Relaxed structures: Fm-3m SrCl2(111) on Fd-3m Si(111)

4 cells of SrCl2(111) on 7 of Si(111), with [1-10] along [2-31]; the film is strained by +3.2% and +3.2% in the plane and −3.5% along its normal. The learned potential PET-MAD placed the film on the substrate, for up to three pairs of terminations. DFT then relaxed up to 6 Å on each side of the interface, with the rest of the substrate held and the rest of the film rigid, and the same atoms of each slab alone.

The interface (40 Cl, 7 H, 112 Si and 20 Sr atoms), relaxed in r2SCAN+rVV10:
179
Lattice="-1.9202 9.9774 0 -7.6806 -6.6516 0 0 0 57.6" pbc="T T F"
H -5.749 -3.32 6.743
H -7.669 0.006 6.743
H -3.829 0.006 6.743
H -9.589 3.332 6.743
H -5.749 3.332 6.743
H -1.909 3.332 6.743
H -3.829 6.657 6.743
Si -5.752 -3.322 8.237
Si -7.672 0.004 8.237
Si -3.832 0.004 8.237
Si -9.592 3.33 8.237
Si -5.752 3.33 8.237
Si -1.911 3.33 8.237
Si -3.832 6.655 8.237
Si -7.673 -2.215 8.993
Si -3.833 -2.215 8.993
Si -5.753 1.111 8.993
Si -1.913 1.111 8.993
Si -7.673 4.437 8.993
Si -3.833 4.437 8.993
Si -1.912 7.763 8.993
Si -7.671 -2.214 11.342
Si -3.831 -2.214 11.342
Si -5.751 1.112 11.342
Si -1.911 1.112 11.342
Si -7.671 4.438 11.342
Si -3.831 4.438 11.342
Si -1.911 7.764 11.342
Si -7.671 -4.431 12.121
Si -5.751 -1.106 12.121
Si -1.911 -1.106 12.121
Si -7.671 2.22 12.121
Si -3.831 2.22 12.121
Si -5.751 5.546 12.121
Si -1.91 5.546 12.121
Si -7.681 -4.434 14.468
Si -5.76 -1.109 14.468
Si -1.92 -1.109 14.468
Si -7.681 2.217 14.468
Si -3.84 2.217 14.468
Si -5.76 5.543 14.468
Si -1.92 5.543 14.468
Si -5.76 -3.326 15.252
Si -7.681 0 15.252
Si -3.84 0 15.252
Si 0 0 15.252
Si -5.76 3.326 15.252
Si -1.92 3.326 15.252
Si -3.84 6.652 15.252
Si -5.76 -3.326 17.604
Si -7.681 0 17.604
Si -3.84 0 17.604
Si 0 0 17.604
Si -5.76 3.326 17.604
Si -1.92 3.326 17.604
Si -3.84 6.652 17.604
Si -7.681 -2.217 18.388
Si -3.84 -2.217 18.388
Si -5.76 1.109 18.388
Si -1.92 1.109 18.388
Si -7.681 4.434 18.388
Si -3.84 4.434 18.388
Si -1.92 7.76 18.388
Si -7.681 -2.217 20.739
Si -3.84 -2.217 20.739
Si -5.76 1.109 20.739
Si -1.92 1.109 20.739
Si -7.681 4.434 20.739
Si -3.84 4.434 20.739
Si -1.92 7.76 20.739
Si -7.681 -4.434 21.523
Si -5.76 -1.109 21.523
Si -1.92 -1.109 21.523
Si -7.681 2.217 21.523
Si -3.84 2.217 21.523
Si -5.76 5.543 21.523
Si -1.92 5.543 21.523
Si -7.681 -4.434 23.875
Si -5.76 -1.109 23.875
Si -1.92 -1.109 23.875
Si -7.681 2.217 23.875
Si -3.84 2.217 23.875
Si -5.76 5.543 23.875
Si -1.92 5.543 23.875
Si -5.76 -3.326 24.659
Si -7.681 0 24.659
Si -3.84 0 24.659
Si 0 0 24.659
Si -5.76 3.326 24.659
Si -1.92 3.326 24.659
Si -3.84 6.652 24.659
Si -5.757 -3.328 27.025
Si -7.681 -0.02 27.017
Si -3.832 -0.018 27.007
Si -9.581 3.336 27.017
Si -5.776 3.33 27.006
Si -1.903 3.343 27.007
Si -3.855 6.664 27.016
Si -5.751 1.101 27.744
Si -1.915 1.118 27.744
Si -3.844 4.432 27.745
Si -1.917 7.76 27.798
Si -7.669 -2.221 27.851
Si -3.841 -2.22 27.851
Si -7.675 4.437 27.852
Si -5.696 0.985 30.086
Si -1.835 1.218 30.088
Si -3.967 4.448 30.09
Si -7.579 -2.291 30.225
Si -3.943 -2.263 30.226
Si -7.656 4.549 30.225
Si -1.914 7.758 30.204
Si -1.985 -1.037 30.697
Si -7.573 2.241 30.698
Si -1.934 5.438 30.699
Si -3.83 2.216 30.77
Si -7.67 -4.46 31.187
Si -5.769 -1.099 31.191
Si -5.732 5.55 31.194
Cl -7.256 2.061 32.946
Cl -2.249 5.241 32.949
Cl -2.002 -0.658 32.95
Sr -4.799 -0.68 34.228
Sr -0.874 2.809 34.214
Sr -5.89 4.489 34.23
Sr -1.927 7.754 34.517
Cl -5.78 -3.325 34.582
Cl -3.853 2.214 34.945
Cl -7.597 -0.727 35.287
Cl -8.992 3.758 35.28
Cl -4.535 6.951 35.276
Cl -4.7 -0.553 37.203
Cl -1.025 2.853 37.191
Cl -5.813 4.34 37.203
Cl -1.931 7.757 37.433
Sr -7.688 -1.112 38.175
Sr -3.847 2.213 38.175
Sr -8.648 3.876 38.175
Sr -4.807 7.202 38.175
Cl -5.768 -3.33 39.1
Cl -1.927 -0.005 39.1
Cl -6.728 1.658 39.1
Cl -2.888 4.984 39.1
Cl -7.688 -1.113 41.13
Cl -3.848 2.213 41.13
Cl -8.648 3.876 41.13
Cl -4.808 7.202 41.13
Sr -5.768 -3.33 42.055
Sr -1.927 -0.004 42.055
Sr -6.728 1.659 42.055
Sr -2.887 4.985 42.055
Cl -4.808 -0.559 42.979
Cl -0.967 2.767 42.979
Cl -5.768 4.43 42.979
Cl -1.927 7.756 42.979
Cl -5.768 -3.33 45.009
Cl -1.928 -0.004 45.009
Cl -6.728 1.659 45.009
Cl -2.888 4.984 45.009
Sr -4.807 -0.558 45.934
Sr -0.967 2.768 45.934
Sr -5.768 4.431 45.934
Sr -1.927 7.756 45.934
Cl -7.688 -1.113 46.849
Cl -3.848 2.212 46.849
Cl -8.648 3.875 46.849
Cl -4.808 7.201 46.849
Cl -4.815 -0.562 48.872
Cl -0.975 2.764 48.872
Cl -5.776 4.427 48.872
Cl -1.935 7.752 48.872
Sr -7.697 -1.119 49.781
Sr -3.856 2.207 49.781
Sr -8.657 3.87 49.781
Sr -4.816 7.195 49.781
Cl -5.771 -3.33 50.785
Cl -1.931 -0.004 50.785
Cl -6.731 1.659 50.785
Cl -2.89 4.985 50.785

The strained slab of Fm-3m SrCl2(111) alone (40 Cl and 20 Sr atoms), relaxed in r2SCAN+rVV10:
60
Lattice="-1.9202 9.9774 0 -7.6806 -6.6516 0 0 0 30.72" pbc="T T F"
Cl -5.774 -3.331 6.629
Cl -1.933 -0.005 6.629
Cl -6.734 1.658 6.629
Cl -2.893 4.984 6.629
Sr -4.815 -0.558 7.635
Sr -0.974 2.768 7.635
Sr -5.775 4.431 7.635
Sr -1.935 7.756 7.635
Cl -7.696 -1.113 8.543
Cl -3.855 2.213 8.543
Cl -8.656 3.876 8.543
Cl -4.815 7.202 8.543
Cl -4.815 -0.558 10.566
Cl -0.975 2.768 10.566
Cl -5.775 4.431 10.566
Cl -1.935 7.757 10.566
Sr -7.695 -1.111 11.481
Sr -3.855 2.214 11.481
Sr -8.655 3.877 11.481
Sr -4.815 7.203 11.481
Cl -5.775 -3.329 12.406
Cl -1.935 -0.004 12.406
Cl -6.735 1.659 12.406
Cl -2.895 4.985 12.406
Cl -7.695 -1.112 14.436
Cl -3.855 2.214 14.436
Cl -8.655 3.877 14.436
Cl -4.815 7.202 14.436
Sr -5.775 -3.329 15.361
Sr -1.934 -0.003 15.361
Sr -6.735 1.66 15.361
Sr -2.894 4.986 15.361
Cl -4.815 -0.558 16.285
Cl -0.975 2.768 16.285
Cl -5.775 4.431 16.285
Cl -1.935 7.757 16.285
Cl -5.775 -3.329 18.315
Cl -1.935 -0.003 18.315
Cl -6.735 1.659 18.315
Cl -2.895 4.985 18.315
Sr -4.815 -0.557 19.24
Sr -0.974 2.769 19.24
Sr -5.775 4.431 19.24
Sr -1.934 7.757 19.24
Cl -7.695 -1.112 20.156
Cl -3.855 2.214 20.156
Cl -8.655 3.876 20.156
Cl -4.815 7.202 20.156
Cl -4.823 -0.561 22.178
Cl -0.982 2.765 22.178
Cl -5.783 4.428 22.178
Cl -1.942 7.753 22.178
Sr -7.704 -1.118 23.087
Sr -3.864 2.208 23.087
Sr -8.664 3.871 23.087
Sr -4.824 7.196 23.087
Cl -5.778 -3.329 24.091
Cl -1.938 -0.003 24.091
Cl -6.738 1.66 24.091
Cl -2.898 4.986 24.091
